Relaxed point defects in MgB2N2 (R-3m)

Each is one defect in a periodic cell, named by the atoms that it adds and removes. Nearby atoms may have rearranged, and its site needn't be the most stable one. Unless it was free, the lattice is the bulk crystal's, which may come from another functional.

One interstitial H atom (B26HMg13N26, net moment 1 μB), relaxed in r2SCAN with the lattice free:
66
Lattice="-3.9851 -3.8347 5.9741 -5.3135 1.5339 -5.9741 1.3284 -5.3685 -5.9741" pbc="T T T"
H -5.325 -4.609 -8.962
B -2.684 -4.613 -8.096
B -4.006 -2.317 -8.09
B -5.325 -4.609 -7.711
N -1.343 -3.843 -7.482
N -5.322 -1.55 -7.475
N -5.326 -6.159 -7.408
N -3.982 -3.835 -7.408
Mg -1.347 -5.371 -6.042
Mg -2.661 -3.073 -5.957
Mg -3.991 -0.78 -5.993
Mg -6.661 -5.38 -5.908
Mg -3.99 -5.381 -5.908
Mg -5.324 -3.067 -5.908
N -6.659 -6.917 -4.475
N -3.994 -6.91 -4.469
N -2.659 -4.611 -4.475
N -0.011 -4.594 -4.542
N -6.656 -2.3 -4.475
N -3.999 -2.306 -4.469
N -1.339 -2.311 -4.479
N -5.312 -0.016 -4.542
N -5.325 -4.609 -4.439
B -0.012 -6.143 -4.24
B -7.986 -6.158 -3.855
B -2.653 -6.14 -3.855
B -1.337 -3.854 -3.861
B -5.336 -1.53 -3.855
B -2.676 -1.539 -3.86
B -4.008 0.763 -3.861
B -5.324 -6.146 -3.84
B -6.656 -3.842 -3.84
B -3.995 -3.841 -3.84
B -3.997 -8.442 -2.136
B -5.331 -6.148 -2.117
B -2.656 -6.147 -2.116
B -1.329 -3.854 -2.122
B -6.655 -3.835 -2.117
B -3.989 -3.845 -2.117
B -7.977 -1.526 -2.122
B -5.328 -1.53 -2.116
B -2.67 -1.543 -2.136
B -0.009 -1.542 -2.136
N -2.662 -7.67 -1.501
N -6.656 -5.378 -1.497
N -3.994 -5.377 -1.497
N -7.981 -3.073 -1.508
N -5.325 -3.073 -1.497
N -2.666 -3.078 -1.508
N -4.005 -0.773 -1.501
N -1.34 -0.775 -1.538
N -1.353 -5.368 -1.434
Mg -1.341 -2.317 -0.068
Mg -3.995 -6.903 -0.019
Mg -5.325 -4.609 -0.001
Mg -2.674 -4.604 0.017
Mg -6.655 -2.316 0.017
Mg -4.004 -2.311 -0.019
N -2.682 -1.549 1.432
N -2.669 -6.146 1.505
N -6.656 -3.841 1.495
N -3.995 -3.841 1.495
B -3.995 -5.384 2.114
B -5.319 -3.07 2.114
B -2.659 -3.067 2.114
Mg -3.989 -3.839 5.906
